Relaxed surfaces of Ba2MnAs2O8 (P21/c)

Miller indices refer to the conventional cell with roughly a = 5.6 Å, b = 9.3 Å, c = 17.8 Å, beta = 108.0°. A slab's termination, or an adsorbate's site, needn't be the most stable one. Unless it was free, the lattice is the bulk crystal's, which may come from another functional.

A (001) slab (16 As, 16 Ba, 8 Mn and 64 O atoms), relaxed in r2SCAN with the first 60 atoms held:
104
Lattice="9.2211 0 0 0 10.9798 0 0 0 32.0898" pbc="T T F"
O 3.662 3.839 11.525
O 3.662 9.329 11.525
Ba 1.833 1.659 11.553
Ba 1.833 7.148 11.553
Ba 7.388 3.959 12.226
Ba 7.388 9.449 12.226
O 5.559 1.778 12.254
O 5.559 7.268 12.254
O 8.913 1.876 13.127
O 8.913 7.366 13.127
As 3.751 4.201 13.158
As 3.751 9.691 13.158
O 2.711 5.472 13.562
O 2.711 10.962 13.562
O 5.273 4.712 13.718
O 5.273 10.202 13.718
O 3.278 2.827 14.044
O 3.278 8.317 14.044
Mn 4.79 1.315 14.178
Mn 4.79 6.805 14.178
As 8.259 1.371 14.6
As 8.259 6.861 14.6
O 6.711 2.055 14.748
O 8.223 5.166 14.684
O 6.711 7.545 14.748
O 8.223 10.656 14.684
Ba 1.504 4.199 15.739
Ba 1.504 9.688 15.739
O 9.18 2.001 15.879
O 9.18 7.491 15.879
O 4.569 0.808 16.211
O 4.569 6.298 16.211
Ba 6.114 4.1 16.351
Ba 6.114 9.59 16.351
O 2.101 0.753 17.342
O 2.101 6.243 17.342
O 3.612 3.132 17.406
O 3.612 8.622 17.406
As 3.649 1.438 17.49
As 3.649 6.928 17.49
Mn 0.18 1.494 17.912
Mn 0.18 6.984 17.912
O 7.889 5.472 18.046
O 7.889 10.962 18.046
O 0.663 3.587 18.372
O 0.663 9.076 18.372
O 7.322 2.827 18.528
O 7.322 8.317 18.528
As 8.361 4.098 18.932
As 8.361 9.588 18.932
O 4.303 0.932 18.963
O 4.303 6.422 18.963
O 0.949 1.031 19.836
O 0.949 6.521 19.836
Ba 2.778 4.34 19.863
Ba 2.778 9.83 19.863
Ba 6.443 1.15 20.537
Ba 6.443 6.64 20.537
O 8.273 4.459 20.565
O 8.273 9.949 20.565
O 9.027 4.093 7.774
O 9.027 9.584 7.773
Ba 8.126 1.632 8.41
Ba 8.126 7.122 8.409
O 2.381 3.704 8.896
O 2.381 9.193 8.896
As 0.797 4.254 9.127
As 0.797 9.744 9.126
O 0.756 0.372 9.634
Mn 4.174 4.245 9.625
O 0.755 5.862 9.635
Mn 4.174 9.735 9.625
O 5.787 2.882 9.714
O 5.787 8.372 9.714
O 4.018 0.771 10.079
O 4.018 6.261 10.079
O 6.712 0.35 10.211
O 6.712 5.84 10.211
O 0.074 3.271 10.337
O 0.074 8.761 10.336
As 5.482 1.44 10.598
As 5.482 6.93 10.598
As 0.872 1.368 21.492
As 0.872 6.858 21.492
O 4.684 5.028 21.753
O 4.684 10.518 21.754
O 2.101 2.459 21.879
O 2.101 7.949 21.878
O 8.629 2.037 22.011
O 8.629 7.527 22.011
O 1.177 5.416 22.375
O 1.177 10.906 22.375
O 5.366 2.437 22.455
Mn 8.785 4.053 22.465
O 5.367 7.927 22.456
Mn 8.784 9.543 22.465
As 5.407 4.045 22.963
As 5.407 9.535 22.964
O 6.992 4.595 23.193
O 6.992 10.085 23.194
Ba 3.516 1.176 23.68
Ba 3.516 6.666 23.68
O 4.417 4.206 24.316
O 4.417 9.695 24.316

A (001) slab (16 As, 16 Ba, 8 Mn and 64 O atoms), relaxed in r2SCAN with the first 52 atoms held:
104
Lattice="9.2211 0 0 0 10.9798 0 0 0 32.0898" pbc="T T F"
O 9.027 4.093 6.524
O 9.027 9.584 6.523
Ba 8.126 1.632 7.16
Ba 8.126 7.122 7.159
O 2.381 3.704 7.646
O 2.381 9.193 7.646
As 0.797 4.254 7.877
As 0.797 9.744 7.876
O 0.756 0.372 8.384
Mn 4.174 4.245 8.375
O 0.755 5.862 8.385
Mn 4.174 9.735 8.375
O 5.787 2.882 8.464
O 5.787 8.372 8.464
O 4.018 0.771 8.829
O 4.018 6.261 8.829
O 6.712 0.35 8.961
O 6.712 5.84 8.961
O 0.074 3.271 9.087
O 0.074 8.761 9.086
As 5.482 1.44 9.348
As 5.482 6.93 9.348
Ba 1.833 1.659 10.303
O 3.662 3.839 10.275
Ba 1.833 7.148 10.303
O 3.662 9.329 10.275
O 5.559 1.778 11.004
Ba 7.388 3.959 10.976
O 5.559 7.268 11.004
Ba 7.388 9.449 10.976
O 8.913 1.876 11.877
As 3.751 4.201 11.908
O 8.913 7.366 11.877
As 3.751 9.691 11.908
O 2.711 5.472 12.312
O 2.711 10.962 12.312
O 5.273 4.712 12.468
O 5.273 10.202 12.468
O 3.278 2.827 12.794
O 3.278 8.317 12.794
Mn 4.79 1.315 12.928
Mn 4.79 6.805 12.928
As 8.259 1.371 13.35
As 8.259 6.861 13.35
O 8.223 5.166 13.434
O 8.223 10.656 13.434
O 6.711 2.055 13.498
O 6.711 7.545 13.498
Ba 1.504 4.199 14.489
Ba 1.504 9.688 14.489
O 9.18 2.001 14.629
O 9.18 7.491 14.629
O 4.338 0.707 14.863
O 4.338 6.197 14.863
Ba 6.044 4.118 15.072
Ba 6.044 9.608 15.072
O 3.583 3.045 16.202
O 3.583 8.535 16.202
O 2.055 0.67 16.345
As 3.621 1.352 16.262
O 2.055 6.16 16.345
As 3.621 6.842 16.262
Mn 0.095 1.444 16.668
O 7.86 5.357 16.708
Mn 0.095 6.934 16.668
O 7.861 10.847 16.708
O 7.35 2.689 17.003
O 7.35 8.179 17.003
O 0.647 3.541 17.279
O 0.647 9.031 17.28
O 4.461 0.769 17.6
As 8.265 3.98 17.609
O 4.46 6.259 17.6
As 8.265 9.47 17.609
O 0.256 0.954 18.73
Ba 2.784 4.391 18.665
O 0.256 6.444 18.73
Ba 2.784 9.88 18.665
Ba 6.583 1.206 19.214
O 7.798 4.142 19.224
Ba 6.583 6.696 19.215
O 7.798 9.632 19.224
As 0.789 1.338 20.28
O 2.233 2.203 20.269
As 0.789 6.828 20.28
O 2.233 7.693 20.269
O 4.661 5.169 20.458
O 4.662 10.659 20.458
O 8.796 2.128 21.142
O 5.386 2.554 21.057
Mn 8.632 4.138 21.133
O 1.116 5.328 21.053
O 8.796 7.618 21.142
O 5.385 8.044 21.057
Mn 8.632 9.628 21.133
O 1.116 10.818 21.052
As 5.369 4.139 21.629
As 5.369 9.629 21.629
O 6.917 4.751 21.935
O 6.917 10.241 21.935
Ba 3.568 1.291 22.345
Ba 3.568 6.781 22.345
O 4.334 4.207 22.959
O 4.334 9.697 22.959

A (001) slab with H added as an adsorbate (16 As, 16 Ba, 1 H, 8 Mn and 64 O atoms, net moment 1 μB), relaxed in r2SCAN with the first 52 atoms held:
105
Lattice="9.2211 0 0 0 10.9798 0 0 0 32.0898" pbc="T T F"
O 9.027 4.093 6.524
O 9.027 9.584 6.523
Ba 8.126 1.632 7.16
Ba 8.126 7.122 7.159
O 2.381 3.704 7.646
O 2.381 9.193 7.646
As 0.797 4.254 7.877
As 0.797 9.744 7.876
O 0.756 0.372 8.384
Mn 4.174 4.245 8.375
O 0.755 5.862 8.385
Mn 4.174 9.735 8.375
O 5.787 2.882 8.464
O 5.787 8.372 8.464
O 4.018 0.771 8.829
O 4.018 6.261 8.829
O 6.712 0.35 8.961
O 6.712 5.84 8.961
O 0.074 3.271 9.087
O 0.074 8.761 9.086
As 5.482 1.44 9.348
As 5.482 6.93 9.348
Ba 1.833 1.659 10.303
O 3.662 3.839 10.275
Ba 1.833 7.148 10.303
O 3.662 9.329 10.275
O 5.559 1.778 11.004
Ba 7.388 3.959 10.976
O 5.559 7.268 11.004
Ba 7.388 9.449 10.976
O 8.913 1.876 11.877
As 3.751 4.201 11.908
O 8.913 7.366 11.877
As 3.751 9.691 11.908
O 2.711 5.472 12.312
O 2.711 10.962 12.312
O 5.273 4.712 12.468
O 5.273 10.202 12.468
O 3.278 2.827 12.794
O 3.278 8.317 12.794
Mn 4.79 1.315 12.928
Mn 4.79 6.805 12.928
As 8.259 1.371 13.35
As 8.259 6.861 13.35
O 8.223 5.166 13.434
O 8.223 10.656 13.434
O 6.711 2.055 13.498
O 6.711 7.545 13.498
Ba 1.504 4.199 14.489
Ba 1.504 9.688 14.489
O 9.18 2.001 14.629
O 9.18 7.491 14.629
O 4.204 0.663 14.802
O 4.339 6.157 14.861
Ba 6.067 4.116 15.084
Ba 6.036 9.647 15.071
O 3.583 8.545 16.107
As 3.626 6.86 16.231
As 3.626 1.289 16.273
O 3.642 2.983 16.265
O 2.065 6.166 16.338
O 2.048 0.656 16.473
O 7.946 10.819 16.645
Mn 0.09 1.466 16.676
Mn 0.078 6.895 16.664
O 7.8 5.36 16.804
O 7.329 2.695 17.022
O 7.372 8.16 16.961
O 0.636 3.584 17.236
O 0.689 8.989 17.309
O 4.583 0.583 17.47
O 4.461 6.363 17.608
As 8.299 9.442 17.564
As 8.256 3.962 17.657
Ba 2.8 4.455 18.604
Ba 2.944 9.758 18.649
O 0.258 6.389 18.73
O 9.181 1.259 18.81
Ba 6.5 1.161 19.227
O 7.81 9.618 19.166
O 7.849 4.083 19.295
Ba 6.597 6.709 19.256
O 2.48 2.065 19.805
As 0.96 1.419 20.138
O 2.29 7.629 20.194
As 0.825 6.805 20.256
O 4.739 5.071 20.44
O 4.645 10.631 20.558
O 1.312 10.822 20.735
Mn 8.863 9.654 20.942
O 1.153 5.338 21.08
O 8.866 7.659 21.11
O 5.38 8.043 21.148
O 5.48 2.478 21.23
Mn 8.685 4.109 21.199
O 0.298 2.287 21.435
O 7.464 10.842 21.615
As 5.42 4.103 21.677
As 5.227 9.609 21.832
O 6.967 4.717 22.001
Ba 3.408 1.325 22.238
H 7.602 0.49 22.331
Ba 3.513 6.726 22.35
O 3.891 9.55 22.927
O 4.342 4.231 22.97

A (001) slab with H added as an adsorbate (16 As, 16 Ba, 1 H, 8 Mn and 64 O atoms, net moment 1 μB), relaxed in r2SCAN with the first 52 atoms held:
105
Lattice="9.2211 0 0 0 10.9798 0 0 0 32.0898" pbc="T T F"
O 9.027 4.093 6.524
O 9.027 9.584 6.523
Ba 8.126 1.632 7.16
Ba 8.126 7.122 7.159
O 2.381 3.704 7.646
O 2.381 9.193 7.646
As 0.797 4.254 7.877
As 0.797 9.744 7.876
O 0.756 0.372 8.384
Mn 4.174 4.245 8.375
O 0.755 5.862 8.385
Mn 4.174 9.735 8.375
O 5.787 2.882 8.464
O 5.787 8.372 8.464
O 4.018 0.771 8.829
O 4.018 6.261 8.829
O 6.712 0.35 8.961
O 6.712 5.84 8.961
O 0.074 3.271 9.087
O 0.074 8.761 9.086
As 5.482 1.44 9.348
As 5.482 6.93 9.348
Ba 1.833 1.659 10.303
O 3.662 3.839 10.275
Ba 1.833 7.148 10.303
O 3.662 9.329 10.275
O 5.559 1.778 11.004
Ba 7.388 3.959 10.976
O 5.559 7.268 11.004
Ba 7.388 9.449 10.976
O 8.913 1.876 11.877
As 3.751 4.201 11.908
O 8.913 7.366 11.877
As 3.751 9.691 11.908
O 2.711 5.472 12.312
O 2.711 10.962 12.312
O 5.273 4.712 12.468
O 5.273 10.202 12.468
O 3.278 2.827 12.794
O 3.278 8.317 12.794
Mn 4.79 1.315 12.928
Mn 4.79 6.805 12.928
As 8.259 1.371 13.35
As 8.259 6.861 13.35
O 8.223 5.166 13.434
O 8.223 10.656 13.434
O 6.711 2.055 13.498
O 6.711 7.545 13.498
Ba 1.504 4.199 14.489
Ba 1.504 9.688 14.489
O 9.18 2.001 14.629
O 9.18 7.491 14.629
O 4.298 0.688 14.828
O 4.399 6.231 14.889
Ba 6.098 4.146 15.11
Ba 5.997 9.585 15.063
As 3.612 1.364 16.225
O 3.616 3.056 16.168
O 3.562 8.556 16.196
O 2.039 0.706 16.333
O 2.077 6.158 16.31
As 3.634 6.868 16.269
Mn 0.057 1.441 16.654
Mn 0.122 6.936 16.679
O 7.799 10.835 16.67
O 7.872 5.371 16.886
O 7.348 8.144 16.954
O 7.352 2.729 17.112
O 0.681 3.522 17.256
O 0.617 9.044 17.255
O 4.468 0.763 17.543
O 4.458 6.297 17.624
As 8.225 9.46 17.564
As 8.335 3.97 17.723
Ba 2.808 4.407 18.642
O 0.196 0.832 18.684
O 0.449 6.436 18.73
Ba 2.678 10.046 18.682
Ba 6.49 1.132 19.156
Ba 6.619 6.744 19.246
O 7.719 9.576 19.174
O 8.052 4.061 19.389
O 2.292 2.053 19.98
As 0.714 1.448 20.218
As 0.88 6.917 20.283
O 2.25 7.886 20.339
O 4.777 5.165 20.44
O 4.587 10.674 20.426
O 5.447 2.536 21.072
O 1.278 5.472 21.125
O 8.779 7.626 21.063
Mn 8.598 9.639 21.068
O 0.947 10.94 21.104
O 5.453 8.12 21.153
Mn 8.813 4.27 21.341
As 5.445 4.126 21.629
As 5.354 9.739 21.634
O 6.911 10.41 21.819
O 6.992 4.707 22.004
O 0.553 2.656 22.226
Ba 3.403 1.42 22.299
Ba 3.626 6.784 22.339
H 9.144 2.113 22.719
O 4.369 4.221 22.926
O 4.366 9.871 22.987

A (001) slab with H added as an adsorbate (16 As, 16 Ba, 1 H, 8 Mn and 64 O atoms, net moment 1 μB), relaxed in r2SCAN with the first 52 atoms held:
105
Lattice="9.2211 0 0 0 10.9798 0 0 0 32.0898" pbc="T T F"
O 9.027 4.093 6.524
O 9.027 9.584 6.523
Ba 8.126 1.632 7.16
Ba 8.126 7.122 7.159
O 2.381 3.704 7.646
O 2.381 9.193 7.646
As 0.797 4.254 7.877
As 0.797 9.744 7.876
O 0.756 0.372 8.384
Mn 4.174 4.245 8.375
O 0.755 5.862 8.385
Mn 4.174 9.735 8.375
O 5.787 2.882 8.464
O 5.787 8.372 8.464
O 4.018 0.771 8.829
O 4.018 6.261 8.829
O 6.712 0.35 8.961
O 6.712 5.84 8.961
O 0.074 3.271 9.087
O 0.074 8.761 9.086
As 5.482 1.44 9.348
As 5.482 6.93 9.348
Ba 1.833 1.659 10.303
O 3.662 3.839 10.275
Ba 1.833 7.148 10.303
O 3.662 9.329 10.275
O 5.559 1.778 11.004
Ba 7.388 3.959 10.976
O 5.559 7.268 11.004
Ba 7.388 9.449 10.976
O 8.913 1.876 11.877
As 3.751 4.201 11.908
O 8.913 7.366 11.877
As 3.751 9.691 11.908
O 2.711 5.472 12.312
O 2.711 10.962 12.312
O 5.273 4.712 12.468
O 5.273 10.202 12.468
O 3.278 2.827 12.794
O 3.278 8.317 12.794
Mn 4.79 1.315 12.928
Mn 4.79 6.805 12.928
As 8.259 1.371 13.35
As 8.259 6.861 13.35
O 8.223 5.166 13.434
O 8.223 10.656 13.434
O 6.711 2.055 13.498
O 6.711 7.545 13.498
Ba 1.504 4.199 14.489
Ba 1.504 9.688 14.489
O 9.18 2.001 14.629
O 9.18 7.491 14.629
O 4.212 6.111 14.793
O 4.453 0.733 14.888
Ba 6.061 4.127 15.1
Ba 6.1 9.63 15.071
O 2.074 0.698 16.173
As 3.633 1.377 16.225
O 3.595 3.067 16.16
As 3.632 6.765 16.248
O 3.645 8.458 16.221
O 2.054 6.133 16.462
Mn 0.146 1.442 16.698
O 7.968 5.328 16.676
Mn 0.104 6.959 16.669
O 7.86 10.91 16.817
O 7.325 8.258 17.029
O 7.343 2.717 17.14
O 0.66 9.067 17.154
O 0.667 3.482 17.422
O 4.589 6.099 17.465
O 4.382 0.818 17.626
As 8.312 9.493 17.641
As 8.296 4.003 17.682
O 0.738 0.709 18.631
Ba 2.807 9.816 18.588
Ba 2.921 4.3 18.68
O 9.175 6.864 18.791
Ba 6.522 1.115 19.233
Ba 6.495 6.748 19.166
O 7.842 4.358 19.271
O 7.944 9.643 19.285
O 2.482 7.366 19.877
As 0.886 1.299 20.201
As 0.899 6.858 20.17
O 2.24 2.275 20.381
O 4.657 10.543 20.447
O 4.733 5.137 20.46
O 8.689 2.106 20.639
O 1.075 5.236 20.711
O 5.379 2.514 21.083
Mn 8.704 4.065 21.1
O 5.467 7.981 21.198
Mn 8.693 9.623 21.238
O 1.124 10.911 21.204
O 0.244 7.771 21.43
As 5.437 4.109 21.631
As 5.391 9.597 21.674
O 7.02 4.659 21.889
O 6.933 10.251 21.931
Ba 3.517 6.725 22.293
Ba 3.547 1.263 22.397
H 0.123 3.772 22.518
O 4.433 4.259 22.975
O 4.351 9.72 22.992

A (001) slab (16 As, 16 Ba, 8 Mn and 64 O atoms), relaxed in r2SCAN+U with the first 60 atoms held:
104
Lattice="9.2195 0 0 0 10.9996 0 0 0 32.0633" pbc="T T F"
O 0.95 1.034 10.263
Ba 2.782 4.353 10.285
O 0.95 6.534 10.263
Ba 2.782 9.853 10.285
Ba 6.438 1.147 10.962
O 8.27 4.465 10.984
Ba 6.438 6.647 10.962
O 8.27 9.965 10.984
O 4.929 4.55 11.848
O 4.929 10.05 11.848
As 0.853 1.396 11.893
As 0.853 6.896 11.893
O 1.867 2.688 12.3
O 1.867 8.188 12.3
O 8.545 1.888 12.456
O 8.545 7.388 12.456
O 1.349 0.033 12.779
O 1.349 5.532 12.779
Mn 9.06 3.994 12.917
Mn 9.06 9.494 12.917
As 5.573 4.057 13.329
As 5.573 9.556 13.329
O 5.605 2.362 13.423
O 5.605 7.862 13.423
O 7.119 4.742 13.484
O 7.119 10.242 13.484
Ba 3.101 1.402 14.477
Ba 3.101 6.902 14.477
O 4.644 4.697 14.595
O 4.644 10.197 14.595
O 0.034 3.491 14.97
O 0.034 8.991 14.97
Ba 7.711 1.286 15.088
Ba 7.711 6.786 15.088
O 0.995 0.326 16.142
O 2.509 3.446 16.081
O 0.995 5.825 16.142
O 2.509 8.946 16.081
As 0.964 4.131 16.236
As 0.964 9.631 16.236
Mn 4.45 4.193 16.648
Mn 4.45 9.693 16.648
O 5.959 2.655 16.786
O 5.959 8.155 16.786
O 3.936 0.8 17.109
O 3.936 6.299 17.109
O 6.477 -0.001 17.265
O 6.477 5.499 17.265
As 5.462 1.292 17.672
O 0.319 3.637 17.717
As 5.462 6.791 17.672
O 0.319 9.137 17.717
Ba 1.828 1.541 18.603
O 3.66 3.722 18.581
Ba 1.828 7.041 18.603
O 3.66 9.222 18.581
O 5.56 1.653 19.303
Ba 7.391 3.835 19.281
O 5.56 7.153 19.303
Ba 7.391 9.334 19.281
O 4.814 1.288 6.509
O 4.814 6.788 6.509
Ba 5.705 4.315 7.15
Ba 5.705 9.815 7.15
O 2.238 0.893 7.619
O 2.239 6.392 7.619
As 3.819 1.444 7.859
As 3.82 6.943 7.858
O 8.031 0.066 8.446
Mn 0.432 1.449 8.352
O 3.86 3.049 8.377
O 8.031 5.566 8.446
Mn 0.433 6.949 8.352
O 3.859 8.548 8.377
O 0.609 3.48 8.813
O 0.608 8.98 8.813
O 7.148 3.016 8.931
O 7.148 8.516 8.931
O 4.54 0.458 9.068
O 4.54 5.957 9.068
As 8.355 4.129 9.33
As 8.355 9.629 9.33
As 3.745 4.059 20.235
As 3.744 9.559 20.235
O 9.149 2.229 20.496
O 9.149 7.729 20.497
O 2.537 5.17 20.634
O 2.535 10.669 20.633
O 5.218 4.708 20.752
O 5.217 10.208 20.752
O 3.421 2.622 21.119
O 3.421 8.122 21.12
Mn 5.043 1.239 21.213
O 8.469 5.138 21.189
Mn 5.042 6.739 21.213
O 8.469 10.637 21.19
As 8.429 1.243 21.707
As 8.429 6.743 21.707
O 6.849 1.795 21.946
O 6.848 7.294 21.946
Ba 1.095 3.872 22.415
Ba 1.095 9.37 22.416
O 0.204 1.4 23.056
O 0.204 6.899 23.056

A (001) slab with H2O added as an adsorbate (16 As, 16 Ba, 2 H, 8 Mn and 65 O atoms), relaxed in r2SCAN+U with the first 30 atoms held:
107
Lattice="9.2195 0 0 0 10.9996 0 0 0 32.0633" pbc="T T F"
O 4.814 1.288 6.508
O 4.814 6.788 6.508
Ba 5.705 4.315 7.149
Ba 5.705 9.815 7.149
O 2.238 0.893 7.619
O 2.239 6.392 7.619
As 3.819 1.444 7.858
As 3.82 6.943 7.858
O 8.031 0.066 8.445
Mn 0.432 1.449 8.351
O 3.86 3.049 8.376
O 8.031 5.566 8.445
Mn 0.433 6.949 8.351
O 3.859 8.548 8.377
O 0.609 3.48 8.812
O 0.608 8.98 8.812
O 7.148 3.016 8.93
O 7.148 8.516 8.93
O 4.54 0.458 9.067
O 4.54 5.957 9.067
As 8.355 4.129 9.329
As 8.355 9.629 9.329
O 0.95 1.034 10.262
Ba 2.782 4.353 10.284
O 0.95 6.534 10.262
Ba 2.782 9.853 10.284
Ba 6.438 1.147 10.961
O 8.27 4.465 10.983
Ba 6.438 6.647 10.961
O 8.27 9.965 10.983
As 0.891 1.401 11.894
O 4.998 4.597 11.917
As 0.888 6.902 11.894
O 4.993 10.091 11.91
O 2.015 2.604 12.234
O 2.005 8.11 12.24
O 8.575 1.925 12.407
O 8.572 7.42 12.41
O 1.302 0.035 12.813
O 1.307 5.536 12.811
Mn 9.014 4.024 12.894
Mn 9.01 9.522 12.897
O 5.545 2.299 13.402
As 5.518 4.002 13.405
O 5.551 7.796 13.397
As 5.517 9.499 13.399
O 7.094 4.583 13.743
O 7.087 10.095 13.732
Ba 3.05 1.464 14.546
Ba 3.052 6.97 14.541
O 4.426 4.523 14.607
O 4.417 10.003 14.6
O 0.55 3.232 14.697
O 0.515 8.736 14.715
Ba 7.745 1.419 15.078
Ba 7.735 6.912 15.089
O 0.851 0.111 16.208
As 0.913 3.906 16.214
O 0.841 5.591 16.221
As 0.9 9.425 16.22
O 2.467 3.304 16.59
O 2.452 8.803 16.578
O 5.835 2.547 16.735
Mn 4.415 4.151 16.712
O 5.87 8.056 16.746
Mn 4.418 9.619 16.702
O 6.385 10.895 16.937
O 6.378 5.403 16.963
O 3.837 0.729 17.262
O 9.07 3.153 17.293
O 3.852 6.268 17.286
O 9.064 8.712 17.332
As 5.446 1.138 17.594
As 5.466 6.666 17.627
Ba 1.589 1.489 18.635
Ba 1.58 7.005 18.603
O 4.555 3.944 18.875
O 4.573 9.413 18.859
Ba 7.222 3.812 19.076
O 5.899 1.27 19.216
O 5.919 6.817 19.244
Ba 7.245 9.423 19.162
O 1.926 4.532 19.713
O 1.948 9.997 19.717
As 3.507 9.518 20.147
As 3.479 4.038 20.155
O 8.965 2.245 20.439
O 8.903 7.73 20.406
O 3.249 2.462 20.79
O 3.277 7.946 20.805
Mn 4.945 1.296 21.086
O 8.131 5.139 21.072
Mn 4.978 6.774 21.108
O 8.302 10.708 21.317
O 4.015 5.012 21.426
O 4.084 10.488 21.399
As 8.199 6.735 21.608
As 8.225 1.352 21.692
O 6.649 1.917 21.905
O 6.683 7.363 21.998
Ba 0.94 4.047 22.239
Ba 1.024 9.231 22.285
O 0.109 6.766 22.868
O 9.165 1.737 23.052
H 0.242 0.55 24.048
O 0.528 10.699 24.511
H 9.17 10.598 25.27

A (001) slab with NH3 added as an adsorbate (16 As, 16 Ba, 3 H, 8 Mn, 1 N and 64 O atoms), relaxed in r2SCAN+U with the first 30 atoms held:
108
Lattice="9.2195 0 0 0 10.9996 0 0 0 32.0633" pbc="T T F"
O 4.814 1.288 6.508
O 4.814 6.788 6.508
Ba 5.705 4.315 7.149
Ba 5.705 9.815 7.149
O 2.238 0.893 7.619
O 2.239 6.392 7.619
As 3.819 1.444 7.858
As 3.82 6.943 7.858
O 8.031 0.066 8.445
Mn 0.432 1.449 8.351
O 3.86 3.049 8.376
O 8.031 5.566 8.445
Mn 0.433 6.949 8.351
O 3.859 8.548 8.377
O 0.609 3.48 8.812
O 0.608 8.98 8.812
O 7.148 3.016 8.93
O 7.148 8.516 8.93
O 4.54 0.458 9.067
O 4.54 5.957 9.067
As 8.355 4.129 9.329
As 8.355 9.629 9.329
O 0.95 1.034 10.262
Ba 2.782 4.353 10.284
O 0.95 6.534 10.262
Ba 2.782 9.853 10.284
Ba 6.438 1.147 10.961
O 8.27 4.465 10.983
Ba 6.438 6.647 10.961
O 8.27 9.965 10.983
As 0.891 1.403 11.894
O 5 4.591 11.912
As 0.892 6.902 11.894
O 4.999 10.094 11.911
O 2.014 2.607 12.235
O 2.014 8.107 12.235
O 8.576 1.925 12.408
O 8.576 7.423 12.409
O 1.305 0.037 12.813
O 1.307 5.535 12.812
Mn 9.013 4.025 12.895
Mn 9.014 9.523 12.895
O 5.556 2.296 13.4
As 5.522 3.999 13.402
O 5.55 7.797 13.398
As 5.519 9.5 13.4
O 7.094 4.591 13.738
O 7.093 10.087 13.738
Ba 3.057 1.469 14.543
Ba 3.057 6.964 14.546
O 4.424 4.507 14.602
O 4.42 10.013 14.599
O 0.54 3.233 14.702
O 0.543 8.735 14.701
Ba 7.751 1.411 15.086
Ba 7.746 6.917 15.087
O 0.85 0.093 16.227
As 0.915 3.912 16.213
O 0.848 5.597 16.218
As 0.914 9.407 16.217
O 2.469 3.304 16.58
O 2.465 8.796 16.589
O 5.868 2.554 16.745
Mn 4.422 4.131 16.709
O 5.842 8.049 16.731
Mn 4.411 9.641 16.703
O 6.381 5.402 16.944
O 6.378 10.9 16.936
O 3.853 0.758 17.277
O 9.083 3.171 17.31
O 3.842 6.238 17.272
O 9.077 8.659 17.304
As 5.466 1.155 17.612
As 5.452 6.651 17.607
Ba 1.618 1.516 18.643
Ba 1.599 6.979 18.643
O 4.566 3.911 18.867
O 4.539 9.417 18.853
Ba 7.241 3.857 19.087
Ba 7.217 9.349 19.065
O 5.931 1.286 19.231
O 5.907 6.798 19.225
O 1.984 4.524 19.781
O 1.972 10.068 19.808
As 3.54 4.016 20.19
As 3.53 9.53 20.185
O 8.941 2.226 20.421
O 8.929 7.775 20.402
O 3.321 2.439 20.829
O 3.284 7.955 20.818
Mn 5.031 1.281 21.118
O 8.27 5.169 21.066
Mn 4.998 6.795 21.11
O 8.147 10.635 21.097
O 4.159 4.974 21.433
O 4.179 10.469 21.425
As 8.264 1.229 21.633
As 8.273 6.763 21.62
O 6.742 1.876 22.033
O 6.718 7.303 22.007
Ba 0.916 9.421 22.232
Ba 0.938 3.89 22.297
O 0.162 1.26 22.896
O 0.136 6.915 22.903
H 7.278 3.367 23.506
N 7.914 3.933 24.069
H 7.505 4.856 24.159
H 7.933 3.513 24.99

A (001) slab with NH3 added as an adsorbate (16 As, 16 Ba, 3 H, 8 Mn, 1 N and 64 O atoms), relaxed in r2SCAN+U with the first 30 atoms held:
108
Lattice="9.2195 0 0 0 10.9996 0 0 0 32.0633" pbc="T T F"
O 4.814 1.288 6.508
O 4.814 6.788 6.508
Ba 5.705 4.315 7.149
Ba 5.705 9.815 7.149
O 2.238 0.893 7.619
O 2.239 6.392 7.619
As 3.819 1.444 7.858
As 3.82 6.943 7.858
O 8.031 0.066 8.445
Mn 0.432 1.449 8.351
O 3.86 3.049 8.376
O 8.031 5.566 8.445
Mn 0.433 6.949 8.351
O 3.859 8.548 8.377
O 0.609 3.48 8.812
O 0.608 8.98 8.812
O 7.148 3.016 8.93
O 7.148 8.516 8.93
O 4.54 0.458 9.067
O 4.54 5.957 9.067
As 8.355 4.129 9.329
As 8.355 9.629 9.329
O 0.95 1.034 10.262
Ba 2.782 4.353 10.284
O 0.95 6.534 10.262
Ba 2.782 9.853 10.284
Ba 6.438 1.147 10.961
O 8.27 4.465 10.983
Ba 6.438 6.647 10.961
O 8.27 9.965 10.983
As 0.889 1.402 11.894
O 4.996 4.594 11.915
As 0.89 6.902 11.894
O 4.999 10.093 11.911
O 2.011 2.608 12.236
O 2.014 8.105 12.235
O 8.573 1.923 12.408
O 8.574 7.424 12.408
O 1.304 0.036 12.813
O 1.303 5.535 12.813
Mn 9.01 4.023 12.895
Mn 9.012 9.524 12.895
O 5.55 2.296 13.401
As 5.517 3.999 13.404
O 5.548 7.797 13.398
As 5.516 9.499 13.401
O 7.091 4.589 13.74
O 7.09 10.086 13.741
Ba 3.052 1.47 14.544
Ba 3.054 6.966 14.546
O 4.419 4.507 14.606
O 4.416 10.013 14.599
O 0.535 3.23 14.703
O 0.542 8.734 14.699
Ba 7.742 1.413 15.086
Ba 7.743 6.917 15.084
O 0.841 0.092 16.229
As 0.907 3.91 16.214
O 0.842 5.595 16.218
As 0.908 9.407 16.216
O 2.46 3.302 16.585
O 2.46 8.798 16.59
O 5.856 2.557 16.744
Mn 4.41 4.134 16.715
O 5.837 8.053 16.726
Mn 4.404 9.643 16.703
O 6.375 5.404 16.939
O 6.367 10.904 16.935
O 3.842 0.76 17.281
O 9.074 3.171 17.311
O 3.838 6.243 17.274
O 9.069 8.655 17.299
As 5.455 1.159 17.613
As 5.448 6.654 17.603
Ba 1.604 1.515 18.649
Ba 1.589 6.978 18.642
O 4.556 3.91 18.87
O 4.541 9.42 18.856
Ba 7.23 3.863 19.086
Ba 7.216 9.354 19.06
O 5.923 1.289 19.231
O 5.909 6.799 19.22
O 1.979 4.534 19.801
O 1.963 10.055 19.794
As 3.535 4.017 20.198
As 3.521 9.526 20.181
O 8.929 2.249 20.435
O 8.93 7.791 20.4
O 3.31 2.438 20.832
O 3.28 7.948 20.813
Mn 5.015 1.278 21.115
O 8.265 5.186 21.056
Mn 4.997 6.795 21.102
O 8.16 10.649 21.082
O 4.175 4.969 21.435
O 4.149 10.471 21.427
As 8.256 1.238 21.637
As 8.269 6.779 21.614
O 6.722 1.859 22.032
O 6.713 7.321 21.996
Ba 0.916 9.437 22.233
Ba 0.911 3.907 22.316
O 0.148 1.267 22.903
O 0.129 6.924 22.901
H 7.182 3.381 23.402
N 7.793 3.962 23.979
H 7.384 4.889 24.019
H 7.755 3.573 24.914
